Relaxed structures from a DFT study of AlMe3 adsorbed on Ge(100)-(2×1), with one H on each dimer atom

They can include metastable forms and reference structures, such as a clean host or a free molecule. Learned potentials proposed many of the starting structures, and made any amorphous part.

A slab (AlC3Ge56H33), relaxed in r2SCAN+rVV10 with the first 32 atoms held:
93
Lattice="11.3135 0 0 0 11.3135 0 0 0 32" pbc="T T F"
H 3.677 0.849 5.007
H 9.331 0.846 5
H 4.808 1.98 5.007
H 10.467 1.982 5
H 0.846 3.674 5
H 6.505 3.677 5.007
H 1.982 4.811 5
H 7.637 4.808 5.007
H 3.674 6.503 5
H 9.334 6.505 5.007
H 4.811 7.639 5
H 10.465 7.637 5.007
H 0.849 9.334 5.007
H 6.503 9.331 5
H 1.98 10.465 5.007
H 7.639 10.467 5
Ge 2.828 0 5.937
Ge 8.485 0 5.937
Ge 0 2.828 5.937
Ge 5.657 2.828 5.937
Ge 2.828 5.657 5.937
Ge 8.485 5.657 5.937
Ge 0 8.485 5.937
Ge 5.657 8.485 5.937
Ge 1.414 1.414 7.352
Ge 7.071 1.414 7.352
Ge 4.243 4.243 7.352
Ge 9.899 4.243 7.352
Ge 1.414 7.071 7.352
Ge 7.071 7.071 7.352
Ge 4.243 9.899 7.352
Ge 9.899 9.899 7.352
Ge 11.292 0.022 8.757
Ge 8.509 2.807 8.757
Ge 2.805 2.852 8.759
Ge 0.022 5.635 8.759
Ge 5.635 5.679 8.757
Ge 2.85 8.462 8.757
Ge 8.463 8.507 8.76
Ge 5.678 11.292 8.758
Ge 4.242 1.415 10.083
Ge 7.071 4.242 10.082
Ge 9.9 7.07 10.087
Ge 1.415 9.899 10.081
Ge 9.904 1.419 10.252
Ge 1.413 4.244 10.258
Ge 4.238 7.067 10.252
Ge 7.07 9.9 10.253
Ge 2.826 0.002 11.442
Ge 5.655 2.831 11.443
Ge 8.484 5.654 11.447
Ge 0.003 8.487 11.447
Ge 8.487 0.007 11.705
Ge 0.007 2.826 11.721
Ge 2.831 5.65 11.722
Ge 5.649 8.483 11.705
Ge 1.504 1.33 13.011
Ge 6.991 1.498 12.993
Ge 4.327 4.152 13.011
Ge 9.803 4.306 13.011
Ge 7.138 6.985 12.993
Ge 1.351 7.168 13.011
Ge 9.985 9.833 12.993
Ge 4.159 9.979 12.993
Ge 5.139 0.518 14.247
Ge 10.745 6.225 14.199
Ge 8.983 7.987 14.241
Ge 3.378 2.278 14.265
Ge 7.935 3.359 14.271
Ge 6.181 5.13 14.269
Ge 2.297 9.036 14.271
Ge 0.526 10.791 14.269
H 0.273 2.9 15.383
H 2.759 5.385 15.358
H 5.52 0.137 15.688
H 3.028 2.627 15.715
H 8.298 2.974 15.712
H 5.812 5.516 15.709
H 11.037 5.933 15.714
H 8.64 8.331 15.699
H 2.682 8.675 15.713
H 0.141 11.16 15.708
C 2.592 5.475 16.438
C 0.188 3.079 16.461
H 10.461 2.894 16.742
H 2.785 6.515 16.712
H 0.791 2.303 16.945
H 3.371 4.87 16.916
Al 0.802 4.872 16.991
H 10.149 5.614 18.507
C 11.229 5.782 18.487
H 0.083 6.863 18.482
H 0.308 5.41 19.44

A slab (AlC3Ge56H33), relaxed in r2SCAN+rVV10 with the first 32 atoms held:
93
Lattice="11.3135 0 0 0 11.3135 0 0 0 32" pbc="T T F"
H 3.677 0.849 5.007
H 9.331 0.846 5
H 4.808 1.98 5.007
H 10.467 1.982 5
H 0.846 3.674 5
H 6.505 3.677 5.007
H 1.982 4.811 5
H 7.637 4.808 5.007
H 3.674 6.503 5
H 9.334 6.505 5.007
H 4.811 7.639 5
H 10.465 7.637 5.007
H 0.849 9.334 5.007
H 6.503 9.331 5
H 1.98 10.465 5.007
H 7.639 10.467 5
Ge 2.828 0 5.937
Ge 8.485 0 5.937
Ge 0 2.828 5.937
Ge 5.657 2.828 5.937
Ge 2.828 5.657 5.937
Ge 8.485 5.657 5.937
Ge 0 8.485 5.937
Ge 5.657 8.485 5.937
Ge 1.414 1.414 7.352
Ge 7.071 1.414 7.352
Ge 4.243 4.243 7.352
Ge 9.899 4.243 7.352
Ge 1.414 7.071 7.352
Ge 7.071 7.071 7.352
Ge 4.243 9.899 7.352
Ge 9.899 9.899 7.352
Ge 11.292 0.023 8.759
Ge 8.509 2.808 8.757
Ge 2.805 2.85 8.758
Ge 0.022 5.632 8.756
Ge 5.635 5.68 8.759
Ge 2.851 8.464 8.759
Ge 8.462 8.507 8.758
Ge 5.676 11.292 8.756
Ge 4.241 1.414 10.084
Ge 7.075 4.244 10.083
Ge 9.896 7.064 10.079
Ge 1.416 9.902 10.086
Ge 9.903 1.418 10.254
Ge 1.412 4.243 10.255
Ge 4.242 7.073 10.255
Ge 7.066 9.899 10.25
Ge 5.66 2.829 11.437
Ge 0.002 8.475 11.433
Ge 2.829 0.002 11.455
Ge 8.488 5.654 11.452
Ge 8.478 0.007 11.7
Ge 11.31 2.837 11.723
Ge 2.828 5.657 11.712
Ge 5.656 8.486 11.718
Ge 1.512 1.357 13.015
Ge 6.989 1.5 12.997
Ge 4.33 4.161 12.99
Ge 9.815 4.329 13.022
Ge 7.154 6.99 13.005
Ge 1.326 7.148 13.002
Ge 9.961 9.804 12.97
Ge 4.165 9.986 13.013
Ge 0.534 10.76 14.19
Ge 5.138 0.534 14.269
Ge 3.385 2.309 14.273
Ge 7.946 3.358 14.267
Ge 6.185 5.126 14.258
Ge 10.781 6.194 14.277
Ge 9.016 7.957 14.264
Ge 2.304 9.001 14.265
H 0.102 2.742 15.413
H 0.038 11.075 15.643
H 5.526 0.159 15.707
H 3.035 2.715 15.709
H 8.297 2.968 15.71
H 5.798 5.502 15.698
H 11.162 5.834 15.719
H 8.642 8.363 15.7
H 2.644 8.646 15.72
H 2.852 0.21 16.55
C 0.136 2.722 16.509
H 0.923 3.424 16.802
H 10.497 3.134 16.855
Al 0.448 0.913 17.229
C 2.289 0.273 17.487
H 9.317 0.188 17.646
H 2.326 10.595 17.947
C 10.274 0.021 18.147
H 2.86 0.95 18.132
H 10.416 10.254 18.243
H 10.167 0.417 19.163

A slab (AlC3Ge56H33), relaxed in r2SCAN+rVV10 with the first 32 atoms held:
93
Lattice="11.3135 0 0 0 11.3135 0 0 0 32" pbc="T T F"
H 3.677 0.849 5.007
H 9.331 0.846 5
H 4.808 1.98 5.007
H 10.467 1.982 5
H 0.846 3.674 5
H 6.505 3.677 5.007
H 1.982 4.811 5
H 7.637 4.808 5.007
H 3.674 6.503 5
H 9.334 6.505 5.007
H 4.811 7.639 5
H 10.465 7.637 5.007
H 0.849 9.334 5.007
H 6.503 9.331 5
H 1.98 10.465 5.007
H 7.639 10.467 5
Ge 2.828 0 5.937
Ge 8.485 0 5.937
Ge 0 2.828 5.937
Ge 5.657 2.828 5.937
Ge 2.828 5.657 5.937
Ge 8.485 5.657 5.937
Ge 0 8.485 5.937
Ge 5.657 8.485 5.937
Ge 1.414 1.414 7.352
Ge 7.071 1.414 7.352
Ge 4.243 4.243 7.352
Ge 9.899 4.243 7.352
Ge 1.414 7.071 7.352
Ge 7.071 7.071 7.352
Ge 4.243 9.899 7.352
Ge 9.899 9.899 7.352
Ge 11.291 0.022 8.758
Ge 8.507 2.807 8.759
Ge 2.805 2.851 8.756
Ge 0.022 5.635 8.758
Ge 5.635 5.679 8.759
Ge 2.851 8.463 8.759
Ge 8.463 8.507 8.756
Ge 5.679 11.291 8.758
Ge 4.238 1.412 10.079
Ge 7.071 4.243 10.086
Ge 9.9 7.074 10.082
Ge 1.414 9.899 10.083
Ge 9.899 1.415 10.254
Ge 1.415 4.243 10.253
Ge 4.243 7.07 10.257
Ge 7.07 9.896 10.253
Ge 2.826 0 11.444
Ge 5.649 2.827 11.441
Ge 8.485 5.663 11.445
Ge 0 8.486 11.444
Ge 0.006 2.825 11.713
Ge 2.826 5.656 11.716
Ge 5.657 8.485 11.717
Ge 8.489 11.307 11.709
Ge 1.499 1.329 13.007
Ge 6.972 1.475 12.989
Ge 4.319 4.153 13.005
Ge 9.835 4.34 12.996
Ge 7.159 6.994 13.01
Ge 1.33 7.156 13.003
Ge 9.984 9.815 13.004
Ge 4.156 9.983 13
Ge 7.935 3.371 14.193
Ge 5.118 0.525 14.271
Ge 3.357 2.294 14.275
Ge 6.17 5.139 14.263
Ge 10.787 6.197 14.276
Ge 9.02 7.961 14.276
Ge 2.295 9.018 14.262
Ge 0.529 10.784 14.268
H 8.384 2.91 15.623
H 5.509 0.126 15.701
H 2.972 2.674 15.713
H 5.807 5.498 15.709
H 11.178 5.805 15.708
H 8.643 8.351 15.713
H 2.677 8.637 15.702
H 0.15 11.162 15.708
H 8.493 5.712 16.481
H 5.531 3.122 16.787
Al 8.009 3.392 17.528
C 8.354 5.331 17.5
H 6.076 1.664 17.617
H 10.437 2.498 17.575
C 6.151 2.755 17.613
H 9.301 1.147 17.662
H 7.53 5.909 17.928
C 9.479 2.174 17.993
H 9.264 5.594 18.048
H 5.666 3.111 18.529
H 9.611 2.135 19.081

A slab (AlC3Ge56H33), relaxed in r2SCAN+rVV10 with the first 32 atoms held:
93
Lattice="11.3135 0 0 0 11.3135 0 0 0 32" pbc="T T F"
H 3.677 0.849 5.007
H 9.331 0.846 5
H 4.808 1.98 5.007
H 10.467 1.982 5
H 0.846 3.674 5
H 6.505 3.677 5.007
H 1.982 4.811 5
H 7.637 4.808 5.007
H 3.674 6.503 5
H 9.334 6.505 5.007
H 4.811 7.639 5
H 10.465 7.637 5.007
H 0.849 9.334 5.007
H 6.503 9.331 5
H 1.98 10.465 5.007
H 7.639 10.467 5
Ge 2.828 0 5.937
Ge 8.485 0 5.937
Ge 0 2.828 5.937
Ge 5.657 2.828 5.937
Ge 2.828 5.657 5.937
Ge 8.485 5.657 5.937
Ge 0 8.485 5.937
Ge 5.657 8.485 5.937
Ge 1.414 1.414 7.352
Ge 7.071 1.414 7.352
Ge 4.243 4.243 7.352
Ge 9.899 4.243 7.352
Ge 1.414 7.071 7.352
Ge 7.071 7.071 7.352
Ge 4.243 9.899 7.352
Ge 9.899 9.899 7.352
Ge 5.67 0.001 8.759
Ge 11.292 0.021 8.756
Ge 2.828 2.843 8.757
Ge 8.51 2.804 8.757
Ge -0.001 5.643 8.759
Ge 5.629 5.685 8.762
Ge 2.856 8.458 8.755
Ge 8.471 8.485 8.758
Ge 4.274 1.449 10.138
Ge 7.071 4.243 10.078
Ge 9.865 7.039 10.138
Ge 1.419 9.895 10.073
Ge 1.42 4.248 10.2
Ge 7.066 9.893 10.199
Ge 9.902 1.412 10.251
Ge 4.239 7.074 10.266
Ge 0.002 8.478 11.437
Ge 2.835 11.312 11.437
Ge 5.701 2.888 11.527
Ge 8.425 5.612 11.527
Ge 0.037 2.843 11.664
Ge 2.804 5.633 11.687
Ge 5.679 8.51 11.686
Ge 8.471 11.275 11.662
Ge 1.498 1.333 12.976
Ge 7.019 1.441 12.995
Ge 4.308 4.222 13.041
Ge 9.869 4.295 12.999
Ge 7.092 7.007 13.039
Ge 1.333 7.147 12.992
Ge 9.981 9.816 12.975
Ge 4.166 9.98 12.991
Ge 3.348 2.309 14.242
Ge 9.004 7.968 14.241
Ge 2.295 9.018 14.245
Ge 0.529 10.785 14.235
Ge 5.117 0.536 14.26
Ge 8.647 2.663 14.335
Ge 10.776 6.197 14.261
Ge 5.511 5.805 14.483
H 4.414 6.902 14.577
H 9.692 1.623 14.787
H 5.489 0.165 15.71
H 2.931 2.641 15.686
H 11.146 5.828 15.712
H 8.671 8.387 15.684
H 2.66 8.654 15.696
H 0.154 11.159 15.681
H 6.811 3.205 15.986
C 7.887 3.405 16.015
H 8.139 4.47 16.036
Al 6.119 5.202 16.822
H 8.313 2.922 16.893
H 4.662 3.092 17.231
H 8.243 6.644 17.219
C 4.927 3.993 17.788
C 7.344 6.383 17.782
H 3.985 4.498 18.027
H 6.847 7.327 18.027
H 5.374 3.682 18.737
H 7.659 5.93 18.727

The free adsorbate (AlC3H9), relaxed in r2SCAN+rVV10:
13
AlC3H9
Al -0.014 -0.001 -0.009
C 1.681 0.693 -0.687
H 2.395 -0.098 -0.933
H 2.17 1.385 0.003
H 1.513 1.25 -1.616
C -0.68 -1.726 -0.635
H -0.381 -2.518 0.062
H -0.281 -2.01 -1.611
H -1.771 -1.768 -0.69
C -1.015 1.032 1.312
H -0.527 0.971 2.292
H -1.045 2.097 1.063
H -2.044 0.693 1.45
